Relaxed structures from a DFT study of these cases:
- GeH4 adsorbed on amorphous HfO2 with 6.7 OH per nm²
- the reaction GeH4 → GeH3* + H* (with the H going to the surface's O) on amorphous HfO2 with 6.7 OH per nm²
- the reaction GeH4 → GeH3* + H* on amorphous HfO2 with 6.7 OH per nm²
- the reaction O-H* + GeH4 → O-GeH3* + H2 on amorphous HfO2 with 6.7 OH per nm²

They can include metastable forms and reference structures, such as a clean host or a free molecule. Learned potentials proposed many of the starting structures, and made any amorphous part.

A slab (GeH18Hf28O63), relaxed in r2SCAN+rVV10 with the first 49 atoms held:
110
Lattice="11.0452 0 0 -0.3012 10.8186 0 0 0 30" pbc="T T F"
H 3.936 6.808 6
O 4.146 7.474 6.655
H 0.503 1.544 7.021
H 2.618 3.776 7.006
O 1.034 0.885 7.479
O 1.971 3.436 7.627
H 6.892 8.544 7.691
O 1.544 9.102 7.87
O 9.528 8.735 8.066
Hf 3.057 7.979 8.209
H 4.377 10.627 8.22
O 2.018 6.307 8.3
O 4.565 9.685 8.312
O 6.901 8.256 8.61
Hf -0.088 9.996 8.558
O 10.165 4.413 8.75
Hf 2.333 1.742 8.914
O 4.261 1.958 8.916
Hf 1.026 4.792 8.981
H 6.879 6.044 8.958
O 9.872 0.572 9.287
O 6.962 5.309 9.578
O 7.57 2.533 9.751
Hf 8.725 8.243 9.782
O 1.72 0.124 9.932
Hf 5.617 9.168 10.042
O 1.548 3.061 10.13
Hf 8.717 4.309 10.109
O 3.958 7.954 10.117
Hf 5.618 2.347 10.356
O 9.403 6.454 10.39
O 10.53 9.066 10.431
O 5.564 0.263 10.567
Hf 8.797 1.012 10.78
O 7.66 9.826 10.836
O 0.983 5.385 10.872
O 5.046 4.194 10.951
O 6.887 7.56 10.973
O 9.74 2.813 11.216
Hf 6.206 5.764 11.69
O 1.466 8.172 11.661
Hf 0.732 10.249 11.7
Hf -0.152 6.857 11.828
Hf 0.517 3.438 11.92
O 7.726 4.499 11.956
O 4.279 2.08 12.061
O 6.846 1.814 12.203
Hf 3.387 7.977 12.179
O 5.192 9.052 12.168
O 9.957 0.164 12.26
O 0.981 1.477 12.339
O 4.173 6.113 12.328
O 2.796 10.175 12.546
Hf 5.156 0.3 12.635
O 10.296 5.038 12.594
Hf 7.381 8.7 12.749
Hf 4.026 4.005 12.766
O 9.403 8.09 12.791
O 2.09 3.871 13.16
O 6.731 6.885 13.468
O 6.688 10.461 13.502
Hf 7.48 3.123 13.61
O 5.773 4.24 13.61
O 0.449 9.901 13.727
O 0.39 6.871 13.916
Hf 10.786 1.061 13.987
O -0.071 3.154 14.223
O 3.02 8.111 14.24
O 8.858 1.724 14.261
O 4.419 0.162 14.526
Hf 10.226 5.15 14.578
O 8.281 4.693 14.801
Hf 10.155 8.589 14.751
O 7.94 8.759 14.84
Hf 2.244 10.083 14.757
H 5.801 4.853 14.929
O 3.208 5.199 15.012
O 1.567 1.224 15.072
O 6.565 1.869 15.11
Hf 7.915 0.131 15.161
Hf 1.862 3.324 15.159
O 3.901 2.858 15.305
Hf 7.416 6.689 15.376
Hf 1.933 6.801 15.372
O 9.633 10.512 15.385
O 9.457 6.831 15.62
O 0.754 5.055 15.81
O 5.886 5.292 15.85
O 0.993 8.616 15.858
Hf 4.925 1.315 16.088
O 3.106 10.67 16.706
O 6.202 10.659 16.687
Hf 4.184 4.664 16.8
O 6.626 7.637 16.953
H 6.105 9.725 16.956
H 10.161 3.369 17.07
O 2.338 3.592 17.246
O 2.962 6.451 17.168
H 8.743 1.352 17.294
H 6.04 7.129 17.534
H 2.501 10.718 17.451
O 5.017 2.784 17.624
H 7.727 3.607 17.592
H 1.667 4.175 17.619
Ge 8.974 2.77 17.808
H 3.168 6.914 17.983
H 5.343 2.786 18.524
O 4.916 5.517 18.489
H 5.671 5.186 18.978
H 9.305 2.661 19.291

A slab (GeH18Hf28O63), relaxed in r2SCAN+rVV10 with the first 49 atoms held:
110
Lattice="11.0452 0 0 -0.3012 10.8186 0 0 0 30" pbc="T T F"
H 3.936 6.808 6
O 4.146 7.474 6.655
H 0.503 1.544 7.021
H 2.618 3.776 7.006
O 1.034 0.885 7.479
O 1.971 3.436 7.627
H 6.892 8.544 7.691
O 1.544 9.102 7.87
O 9.528 8.735 8.066
Hf 3.057 7.979 8.209
H 4.377 10.627 8.22
O 2.018 6.307 8.3
O 4.565 9.685 8.312
O 6.901 8.256 8.61
Hf -0.088 9.996 8.558
O 10.165 4.413 8.75
Hf 2.333 1.742 8.914
O 4.261 1.958 8.916
Hf 1.026 4.792 8.981
H 6.879 6.044 8.958
O 9.872 0.572 9.287
O 6.962 5.309 9.578
O 7.57 2.533 9.751
Hf 8.725 8.243 9.782
O 1.72 0.124 9.932
Hf 5.617 9.168 10.042
O 1.548 3.061 10.13
Hf 8.717 4.309 10.109
O 3.958 7.954 10.117
Hf 5.618 2.347 10.356
O 9.403 6.454 10.39
O 10.53 9.066 10.431
O 5.564 0.263 10.567
Hf 8.797 1.012 10.78
O 7.66 9.826 10.836
O 0.983 5.385 10.872
O 5.046 4.194 10.951
O 6.887 7.56 10.973
O 9.74 2.813 11.216
Hf 6.206 5.764 11.69
O 1.466 8.172 11.661
Hf 0.732 10.249 11.7
Hf -0.152 6.857 11.828
Hf 0.517 3.438 11.92
O 7.726 4.499 11.956
O 4.279 2.08 12.061
O 6.846 1.814 12.203
Hf 3.387 7.977 12.179
O 5.192 9.052 12.168
O 9.956 0.164 12.261
O 0.98 1.476 12.338
O 4.174 6.113 12.328
O 2.796 10.175 12.546
Hf 5.156 0.3 12.635
O 10.296 5.039 12.593
Hf 7.381 8.701 12.749
Hf 4.027 4.006 12.767
O 9.403 8.09 12.791
O 2.091 3.871 13.159
O 6.732 6.885 13.468
O 6.688 10.461 13.502
Hf 7.48 3.123 13.609
O 5.774 4.239 13.611
O 0.448 9.901 13.727
O 0.389 6.871 13.916
Hf 10.786 1.061 13.988
O -0.07 3.155 14.217
O 3.02 8.11 14.241
O 8.858 1.725 14.263
O 4.419 0.162 14.525
Hf 10.226 5.15 14.577
O 8.282 4.694 14.799
Hf 10.156 8.589 14.751
O 7.941 8.759 14.84
Hf 2.244 10.081 14.756
H 5.803 4.851 14.931
O 3.209 5.199 15.011
O 1.567 1.225 15.071
O 6.565 1.869 15.111
Hf 7.915 0.13 15.161
Hf 1.863 3.323 15.158
O 3.901 2.857 15.304
Hf 7.416 6.69 15.376
Hf 1.933 6.8 15.372
O 9.633 10.513 15.387
O 9.457 6.831 15.621
O 0.755 5.053 15.808
O 5.888 5.291 15.852
O 0.993 8.615 15.858
Hf 4.925 1.314 16.088
O 3.106 10.667 16.705
O 6.197 10.653 16.682
Hf 4.184 4.663 16.8
O 6.62 7.641 16.948
H 6.1 9.718 16.947
H 10.169 3.255 16.955
O 2.34 3.591 17.245
O 2.959 6.45 17.168
H 8.624 1.357 17.349
H 6.034 7.134 17.53
H 2.503 10.713 17.452
O 5.021 2.785 17.622
H 7.802 3.688 17.634
H 1.668 4.173 17.619
Ge 8.999 2.768 17.794
H 3.164 6.914 17.983
H 5.346 2.787 18.524
O 4.912 5.517 18.49
H 5.667 5.188 18.979
H 9.426 2.68 19.253

A slab (GeH18Hf28O63), relaxed in r2SCAN+rVV10 with the first 49 atoms held:
110
Lattice="11.0452 0 0 -0.3012 10.8186 0 0 0 30" pbc="T T F"
H 3.936 6.808 6
O 4.146 7.474 6.655
H 0.503 1.544 7.021
H 2.618 3.776 7.006
O 1.034 0.885 7.479
O 1.971 3.436 7.627
H 6.892 8.544 7.691
O 1.544 9.102 7.87
O 9.528 8.735 8.066
Hf 3.057 7.979 8.209
H 4.377 10.627 8.22
O 2.018 6.307 8.3
O 4.565 9.685 8.312
O 6.901 8.256 8.61
Hf -0.088 9.996 8.558
O 10.165 4.413 8.75
Hf 2.333 1.742 8.914
O 4.261 1.958 8.916
Hf 1.026 4.792 8.981
H 6.879 6.044 8.958
O 9.872 0.572 9.287
O 6.962 5.309 9.578
O 7.57 2.533 9.751
Hf 8.725 8.243 9.782
O 1.72 0.124 9.932
Hf 5.617 9.168 10.042
O 1.548 3.061 10.13
Hf 8.717 4.309 10.109
O 3.958 7.954 10.117
Hf 5.618 2.347 10.356
O 9.403 6.454 10.39
O 10.53 9.066 10.431
O 5.564 0.263 10.567
Hf 8.797 1.012 10.78
O 7.66 9.826 10.836
O 0.983 5.385 10.872
O 5.046 4.194 10.951
O 6.887 7.56 10.973
O 9.74 2.813 11.216
Hf 6.206 5.764 11.69
O 1.466 8.172 11.661
Hf 0.732 10.249 11.7
Hf -0.152 6.857 11.828
Hf 0.517 3.438 11.92
O 7.726 4.499 11.956
O 4.279 2.08 12.061
O 6.846 1.814 12.203
Hf 3.387 7.977 12.179
O 5.192 9.052 12.168
O 9.956 0.162 12.26
O 0.981 1.474 12.333
O 4.175 6.113 12.33
O 2.796 10.174 12.547
Hf 5.157 0.301 12.635
O 10.293 5.041 12.59
Hf 7.382 8.7 12.748
Hf 4.027 4.004 12.766
O 9.404 8.091 12.791
O 2.092 3.87 13.16
O 6.733 6.886 13.469
O 6.688 10.46 13.501
Hf 7.48 3.122 13.614
O 5.772 4.238 13.613
O 0.447 9.901 13.726
O 0.388 6.87 13.918
Hf 10.785 1.062 13.981
O -0.071 3.155 14.199
O 3.016 8.108 14.242
O 8.857 1.72 14.26
O 4.419 0.163 14.525
Hf 10.221 5.151 14.574
O 8.28 4.693 14.806
Hf 10.155 8.59 14.751
O 7.943 8.763 14.84
Hf 2.244 10.082 14.755
H 5.798 4.858 14.93
O 3.201 5.199 15.017
O 1.569 1.223 15.064
O 6.564 1.864 15.109
Hf 7.912 0.13 15.16
Hf 1.858 3.321 15.159
O 3.897 2.857 15.306
Hf 7.415 6.692 15.377
Hf 1.927 6.799 15.374
O 9.635 10.517 15.392
O 9.456 6.834 15.618
O 0.743 5.044 15.812
O 5.88 5.301 15.849
O 0.989 8.617 15.86
Hf 4.924 1.317 16.089
H 10.52 2.593 16.749
O 3.104 10.671 16.705
O 6.196 10.655 16.683
Hf 4.182 4.667 16.802
O 6.621 7.649 16.948
H 6.103 9.72 16.951
O 2.339 3.587 17.25
O 2.949 6.449 17.172
H 8.632 1.211 17.533
H 6.034 7.143 17.53
H 2.502 10.714 17.452
O 5.033 2.795 17.617
H 1.668 4.174 17.618
Ge 10.026 1.728 17.897
H 3.154 6.911 17.988
H 10.963 0.564 18.148
H 5.399 2.797 18.503
O 4.905 5.528 18.49
H 5.656 5.201 18.988
H 9.887 2.595 19.143

A slab (GeH18Hf28O63), relaxed in r2SCAN+rVV10 with the first 49 atoms held:
110
Lattice="11.0452 0 0 -0.3012 10.8186 0 0 0 30" pbc="T T F"
H 3.936 6.808 6
O 4.146 7.474 6.655
H 0.503 1.544 7.021
H 2.618 3.776 7.006
O 1.034 0.885 7.479
O 1.971 3.436 7.627
H 6.892 8.544 7.691
O 1.544 9.102 7.87
O 9.528 8.735 8.066
Hf 3.057 7.979 8.209
H 4.377 10.627 8.22
O 2.018 6.307 8.3
O 4.565 9.685 8.312
O 6.901 8.256 8.61
Hf -0.088 9.996 8.558
O 10.165 4.413 8.75
Hf 2.333 1.742 8.914
O 4.261 1.958 8.916
Hf 1.026 4.792 8.981
H 6.879 6.044 8.958
O 9.872 0.572 9.287
O 6.962 5.309 9.578
O 7.57 2.533 9.751
Hf 8.725 8.243 9.782
O 1.72 0.124 9.932
Hf 5.617 9.168 10.042
O 1.548 3.061 10.13
Hf 8.717 4.309 10.109
O 3.958 7.954 10.117
Hf 5.618 2.347 10.356
O 9.403 6.454 10.39
O 10.53 9.066 10.431
O 5.564 0.263 10.567
Hf 8.797 1.012 10.78
O 7.66 9.826 10.836
O 0.983 5.385 10.872
O 5.046 4.194 10.951
O 6.887 7.56 10.973
O 9.74 2.813 11.216
Hf 6.206 5.764 11.69
O 1.466 8.172 11.661
Hf 0.732 10.249 11.7
Hf -0.152 6.857 11.828
Hf 0.517 3.438 11.92
O 7.726 4.499 11.956
O 4.279 2.08 12.061
O 6.846 1.814 12.203
Hf 3.387 7.977 12.179
O 5.192 9.052 12.168
O 9.952 0.165 12.265
O 0.977 1.475 12.336
O 4.172 6.112 12.327
O 2.795 10.175 12.547
Hf 5.157 0.301 12.636
O 10.298 5.038 12.594
Hf 7.382 8.701 12.747
Hf 4.024 4.006 12.764
O 9.404 8.089 12.791
O 2.089 3.865 13.163
O 6.728 6.888 13.466
O 6.691 10.462 13.498
Hf 7.478 3.123 13.611
O 5.77 4.237 13.611
O 0.448 9.9 13.726
O 0.39 6.868 13.918
Hf 10.787 1.061 13.988
O -0.071 3.155 14.224
O 3.019 8.106 14.24
O 8.861 1.729 14.274
O 4.421 0.157 14.527
Hf 10.224 5.151 14.579
O 8.276 4.706 14.783
Hf 10.156 8.589 14.752
O 7.941 8.761 14.837
Hf 2.245 10.082 14.756
H 5.801 4.858 14.927
O 3.204 5.194 15.014
O 1.575 1.221 15.063
O 6.559 1.862 15.099
Hf 7.914 0.13 15.158
Hf 1.862 3.325 15.165
O 3.9 2.855 15.317
Hf 7.416 6.694 15.373
Hf 1.932 6.799 15.374
O 9.632 10.512 15.389
O 9.456 6.833 15.622
O 0.749 5.049 15.819
O 5.887 5.3 15.846
O 0.993 8.615 15.859
Hf 4.927 1.313 16.091
O 3.108 10.667 16.707
O 6.206 10.655 16.686
Hf 4.191 4.664 16.802
O 6.623 7.647 16.947
H 6.112 9.719 16.952
H 10.854 2.037 17.063
H 9.17 3.883 17.246
O 2.965 6.452 17.166
O 2.35 3.594 17.254
H 8.442 1.518 17.376
H 6.038 7.14 17.531
H 2.506 10.71 17.454
O 5.05 2.793 17.618
H 1.684 4.182 17.629
Ge 9.564 2.495 17.724
H 3.174 6.915 17.981
H 5.413 2.793 18.504
O 4.914 5.522 18.491
H 5.66 5.194 18.994
H 9.733 2.492 19.237

A slab (GeH18Hf28O63), relaxed in r2SCAN+rVV10 with the first 49 atoms held:
110
Lattice="11.0452 0 0 -0.3012 10.8186 0 0 0 30" pbc="T T F"
H 3.936 6.808 6
O 4.146 7.474 6.655
H 0.503 1.544 7.021
H 2.618 3.776 7.006
O 1.034 0.885 7.479
O 1.971 3.436 7.627
H 6.892 8.544 7.691
O 1.544 9.102 7.87
O 9.528 8.735 8.066
Hf 3.057 7.979 8.209
H 4.377 10.627 8.22
O 2.018 6.307 8.3
O 4.565 9.685 8.312
O 6.901 8.256 8.61
Hf -0.088 9.996 8.558
O 10.165 4.413 8.75
Hf 2.333 1.742 8.914
O 4.261 1.958 8.916
Hf 1.026 4.792 8.981
H 6.879 6.044 8.958
O 9.872 0.572 9.287
O 6.962 5.309 9.578
O 7.57 2.533 9.751
Hf 8.725 8.243 9.782
O 1.72 0.124 9.932
Hf 5.617 9.168 10.042
O 1.548 3.061 10.13
Hf 8.717 4.309 10.109
O 3.958 7.954 10.117
Hf 5.618 2.347 10.356
O 9.403 6.454 10.39
O 10.53 9.066 10.431
O 5.564 0.263 10.567
Hf 8.797 1.012 10.78
O 7.66 9.826 10.836
O 0.983 5.385 10.872
O 5.046 4.194 10.951
O 6.887 7.56 10.973
O 9.74 2.813 11.216
Hf 6.206 5.764 11.69
O 1.466 8.172 11.661
Hf 0.732 10.249 11.7
Hf -0.152 6.857 11.828
Hf 0.517 3.438 11.92
O 7.726 4.499 11.956
O 4.279 2.08 12.061
O 6.846 1.814 12.203
Hf 3.387 7.977 12.179
O 5.192 9.052 12.168
O 9.956 0.163 12.261
O 0.98 1.476 12.338
O 4.174 6.113 12.328
O 2.796 10.175 12.547
Hf 5.156 0.3 12.635
O 10.296 5.038 12.593
Hf 7.382 8.7 12.749
Hf 4.026 4.007 12.765
O 9.404 8.09 12.791
O 2.091 3.868 13.159
O 6.732 6.885 13.469
O 6.688 10.461 13.502
Hf 7.479 3.122 13.61
O 5.772 4.238 13.611
O 0.448 9.901 13.727
O 0.39 6.871 13.916
Hf 10.786 1.061 13.988
O -0.07 3.155 14.22
O 3.021 8.109 14.24
O 8.858 1.724 14.262
O 4.419 0.162 14.526
Hf 10.226 5.15 14.577
O 8.281 4.693 14.799
Hf 10.156 8.589 14.751
O 7.941 8.759 14.839
Hf 2.244 10.082 14.756
H 5.801 4.854 14.93
O 3.208 5.195 15.01
O 1.568 1.224 15.07
O 6.565 1.866 15.111
Hf 7.915 0.13 15.16
Hf 1.864 3.324 15.16
O 3.901 2.856 15.314
Hf 7.417 6.689 15.376
Hf 1.935 6.799 15.372
O 9.632 10.513 15.388
O 9.457 6.831 15.621
O 0.755 5.054 15.809
O 5.886 5.294 15.85
O 0.994 8.614 15.858
Hf 4.926 1.311 16.091
O 6.199 10.649 16.682
O 3.107 10.664 16.706
Hf 4.186 4.658 16.801
O 6.623 7.641 16.95
H 6.106 9.713 16.947
H 10.154 3.273 16.958
O 2.338 3.591 17.247
O 2.965 6.449 17.166
H 8.6 1.383 17.363
H 6.04 7.133 17.534
H 2.503 10.711 17.451
O 5.024 2.781 17.625
H 1.668 4.174 17.623
H 7.796 3.719 17.659
Ge 8.988 2.791 17.805
H 3.172 6.913 17.981
H 5.359 2.786 18.523
O 4.914 5.509 18.492
H 5.668 5.178 18.983
H 9.428 2.701 19.26

A slab (GeH18Hf28O63), relaxed in r2SCAN+rVV10 with the first 49 atoms held:
110
Lattice="11.0452 0 0 -0.3012 10.8186 0 0 0 30" pbc="T T F"
H 3.936 6.808 6
O 4.146 7.474 6.655
H 0.503 1.544 7.021
H 2.618 3.776 7.006
O 1.034 0.885 7.479
O 1.971 3.436 7.627
H 6.892 8.544 7.691
O 1.544 9.102 7.87
O 9.528 8.735 8.066
Hf 3.057 7.979 8.209
H 4.377 10.627 8.22
O 2.018 6.307 8.3
O 4.565 9.685 8.312
O 6.901 8.256 8.61
Hf -0.088 9.996 8.558
O 10.165 4.413 8.75
Hf 2.333 1.742 8.914
O 4.261 1.958 8.916
Hf 1.026 4.792 8.981
H 6.879 6.044 8.958
O 9.872 0.572 9.287
O 6.962 5.309 9.578
O 7.57 2.533 9.751
Hf 8.725 8.243 9.782
O 1.72 0.124 9.932
Hf 5.617 9.168 10.042
O 1.548 3.061 10.13
Hf 8.717 4.309 10.109
O 3.958 7.954 10.117
Hf 5.618 2.347 10.356
O 9.403 6.454 10.39
O 10.53 9.066 10.431
O 5.564 0.263 10.567
Hf 8.797 1.012 10.78
O 7.66 9.826 10.836
O 0.983 5.385 10.872
O 5.046 4.194 10.951
O 6.887 7.56 10.973
O 9.74 2.813 11.216
Hf 6.206 5.764 11.69
O 1.466 8.172 11.661
Hf 0.732 10.249 11.7
Hf -0.152 6.857 11.828
Hf 0.517 3.438 11.92
O 7.726 4.499 11.956
O 4.279 2.08 12.061
O 6.846 1.814 12.203
Hf 3.387 7.977 12.179
O 5.192 9.052 12.168
O 9.957 0.164 12.263
O 0.979 1.478 12.339
O 4.173 6.114 12.329
O 2.797 10.178 12.55
Hf 5.154 0.3 12.635
O 10.298 5.037 12.593
Hf 7.384 8.696 12.746
Hf 4.024 4.005 12.762
O 9.407 8.092 12.789
O 2.088 3.87 13.162
O 6.738 6.883 13.47
O 6.689 10.458 13.489
Hf 7.48 3.126 13.611
O 5.769 4.24 13.607
O 0.451 9.905 13.728
O 0.389 6.871 13.918
Hf 10.79 1.064 13.991
O -0.072 3.156 14.231
O 3.016 8.109 14.241
O 8.86 1.725 14.26
O 4.43 0.157 14.532
Hf 10.222 5.152 14.577
O 8.28 4.699 14.791
Hf 10.157 8.596 14.75
O 7.945 8.764 14.834
Hf 2.249 10.086 14.761
H 5.786 4.873 14.913
O 3.197 5.198 15.017
Hf 7.913 0.129 15.141
O 1.573 1.226 15.07
O 6.564 1.866 15.095
Hf 1.862 3.33 15.166
O 3.901 2.859 15.315
Hf 7.412 6.697 15.384
Hf 1.928 6.802 15.375
O 9.63 10.52 15.394
O 9.459 6.84 15.621
O 0.742 5.051 15.822
O 5.869 5.317 15.833
O 0.991 8.62 15.861
Hf 4.933 1.324 16.091
O 3.115 10.678 16.71
O 6.246 10.695 16.707
Hf 4.187 4.673 16.805
O 6.585 7.693 16.919
H 6.15 9.76 16.979
O 2.955 6.456 17.171
O 2.348 3.592 17.251
H 8.014 5.163 17.523
H 6.005 7.186 17.507
H 2.513 10.732 17.456
O 5.057 2.81 17.614
H 1.677 4.166 17.638
H 3.161 6.922 17.985
H 5.496 2.823 18.465
O 4.922 5.543 18.483
H 10.203 4.733 18.577
Ge 8.924 5.552 18.685
H 9.226 7.035 18.677
H 5.661 5.21 18.994
H 8.195 5.172 19.973

A slab (GeH18Hf28O63), relaxed in r2SCAN+rVV10 with the first 49 atoms held:
110
Lattice="11.0452 0 0 -0.3012 10.8186 0 0 0 30" pbc="T T F"
H 3.936 6.808 6
O 4.146 7.474 6.655
H 0.503 1.544 7.021
H 2.618 3.776 7.005
O 1.034 0.885 7.479
O 1.971 3.436 7.627
H 6.892 8.544 7.691
O 1.544 9.102 7.87
O 9.528 8.735 8.066
Hf 3.057 7.979 8.209
H 4.377 10.627 8.22
O 2.018 6.307 8.3
O 4.565 9.685 8.312
O 6.901 8.256 8.61
Hf -0.088 9.996 8.558
O 10.165 4.413 8.75
Hf 2.333 1.742 8.914
O 4.261 1.958 8.916
Hf 1.026 4.792 8.981
H 6.879 6.044 8.958
O 9.872 0.572 9.287
O 6.962 5.309 9.578
O 7.57 2.533 9.751
Hf 8.725 8.243 9.782
O 1.72 0.124 9.932
Hf 5.617 9.168 10.042
O 1.548 3.061 10.13
Hf 8.717 4.309 10.109
O 3.958 7.954 10.117
Hf 5.618 2.347 10.356
O 9.403 6.454 10.39
O 10.53 9.066 10.431
O 5.564 0.263 10.567
Hf 8.797 1.012 10.78
O 7.66 9.826 10.836
O 0.983 5.385 10.872
O 5.046 4.194 10.951
O 6.887 7.56 10.973
O 9.74 2.813 11.216
Hf 6.206 5.764 11.69
O 1.466 8.172 11.661
Hf 0.732 10.249 11.7
Hf -0.152 6.857 11.828
Hf 0.517 3.438 11.92
O 7.726 4.499 11.956
O 4.279 2.08 12.061
O 6.846 1.814 12.203
Hf 3.387 7.977 12.179
O 5.192 9.052 12.168
O 9.962 0.181 12.246
O 0.997 1.494 12.352
O 4.186 6.128 12.356
O 2.784 10.17 12.534
Hf 5.186 0.299 12.642
O 10.285 5.05 12.589
Hf 4.035 3.955 12.815
O 9.402 8.109 12.818
Hf 7.379 8.73 12.764
O 2.064 4.029 13.157
O 6.782 6.882 13.448
Hf 7.474 3.118 13.608
O 5.806 4.322 13.617
O 6.684 10.457 13.58
O 0.445 9.907 13.72
O 0.404 6.862 13.918
Hf 10.745 1.066 13.978
O -0.083 3.161 14.178
O 8.826 1.727 14.325
O 3.004 8.136 14.261
O 4.378 0.181 14.489
Hf 10.264 5.142 14.57
Hf 2.232 10.1 14.734
O 3.843 2.864 14.83
O 8.299 4.724 14.791
Hf 10.153 8.607 14.763
H 5.773 4.969 14.877
O 7.898 8.705 14.904
O 1.512 1.254 15.084
O 6.511 1.93 15.091
Hf 1.858 3.319 15.091
O 3.261 5.326 15.116
Hf 7.885 0.15 15.315
Hf 7.503 6.648 15.299
O 9.612 10.497 15.301
Hf 1.893 6.842 15.381
O 9.509 6.819 15.624
O 0.785 5.011 15.817
O 5.879 5.443 15.81
O 0.97 8.642 15.866
Hf 4.783 1.482 15.966
O 5.874 10.792 16.594
O 3.024 10.808 16.683
Hf 4.203 4.938 16.848
O 2.619 3.473 17.134
H 5.627 9.998 17.074
H 8.593 0.936 17.236
O 6.907 7.444 17.215
H 2.644 0.132 17.348
O 2.859 6.567 17.261
O 5.185 3.091 17.396
H 6.141 3.176 17.493
H 7.341 8.261 17.596
H 1.916 3.737 17.739
H 6.249 6.97 17.819
H 2.948 7.102 18.052
Ge 8.429 10.402 18.147
O 5.129 5.93 18.416
H 9.91 10.666 18.547
H 5.586 5.407 19.08
H 7.985 0.223 19.362

A slab (H14Hf28O63), relaxed in r2SCAN+rVV10 with the first 49 atoms held:
105
Lattice="11.0452 0 0 -0.3012 10.8186 0 0 0 30" pbc="T T F"
H 3.936 6.808 6
O 4.146 7.474 6.655
H 0.503 1.544 7.021
H 2.618 3.776 7.006
O 1.034 0.885 7.479
O 1.971 3.436 7.627
H 6.892 8.544 7.691
O 1.544 9.102 7.87
O 9.528 8.735 8.066
Hf 3.057 7.979 8.209
H 4.377 10.627 8.22
O 2.018 6.307 8.3
O 4.565 9.685 8.312
O 6.901 8.256 8.61
Hf -0.088 9.996 8.558
O 10.165 4.413 8.75
Hf 2.333 1.742 8.914
O 4.261 1.958 8.916
Hf 1.026 4.792 8.981
H 6.879 6.044 8.958
O 9.872 0.572 9.287
O 6.962 5.309 9.578
O 7.57 2.533 9.751
Hf 8.725 8.243 9.782
O 1.72 0.124 9.932
Hf 5.617 9.168 10.042
O 1.548 3.061 10.13
Hf 8.717 4.309 10.109
O 3.958 7.954 10.117
Hf 5.618 2.347 10.356
O 9.403 6.454 10.39
O 10.53 9.066 10.431
O 5.564 0.263 10.567
Hf 8.797 1.012 10.78
O 7.66 9.826 10.836
O 0.983 5.385 10.872
O 5.046 4.194 10.951
O 6.887 7.56 10.973
O 9.74 2.813 11.216
Hf 6.206 5.764 11.69
O 1.466 8.172 11.661
Hf 0.732 10.249 11.7
Hf -0.152 6.857 11.828
Hf 0.517 3.438 11.92
O 7.726 4.499 11.956
O 4.279 2.08 12.061
O 6.846 1.814 12.203
Hf 3.387 7.977 12.179
O 5.192 9.052 12.168
O 9.957 0.164 12.262
O 0.98 1.478 12.338
O 4.173 6.113 12.328
Hf 5.155 0.301 12.634
O 10.298 5.038 12.595
O 2.796 10.178 12.55
Hf 7.384 8.697 12.744
Hf 4.027 4.003 12.768
O 9.407 8.091 12.791
O 2.089 3.873 13.159
O 6.735 6.886 13.467
O 6.691 10.46 13.487
Hf 7.483 3.127 13.609
O 5.776 4.246 13.606
O 0.45 9.904 13.728
O 0.391 6.872 13.919
Hf 10.79 1.063 13.99
O -0.07 3.154 14.229
O 3.018 8.109 14.242
O 8.861 1.725 14.26
O 4.433 0.15 14.532
Hf 10.225 5.153 14.581
O 8.282 4.698 14.806
Hf 10.157 8.595 14.752
O 7.942 8.764 14.834
Hf 2.249 10.085 14.759
H 5.799 4.869 14.92
O 3.201 5.202 15.012
Hf 7.913 0.13 15.14
O 1.574 1.225 15.069
O 6.564 1.866 15.091
Hf 1.863 3.328 15.159
O 3.906 2.861 15.288
Hf 7.419 6.696 15.376
Hf 1.929 6.803 15.375
O 9.629 10.52 15.393
O 9.46 6.839 15.619
O 0.747 5.048 15.82
O 5.881 5.311 15.84
O 0.994 8.621 15.86
Hf 4.93 1.327 16.083
O 3.116 10.681 16.709
O 6.245 10.702 16.708
Hf 4.189 4.675 16.797
O 6.635 7.651 16.951
H 6.15 9.773 16.995
O 2.354 3.586 17.244
O 2.959 6.454 17.17
H 6.04 7.15 17.53
H 2.511 10.738 17.453
O 5.044 2.806 17.606
H 1.682 4.162 17.628
H 3.17 6.922 17.982
H 5.353 2.807 18.513
O 4.924 5.531 18.482
H 5.704 5.212 18.938
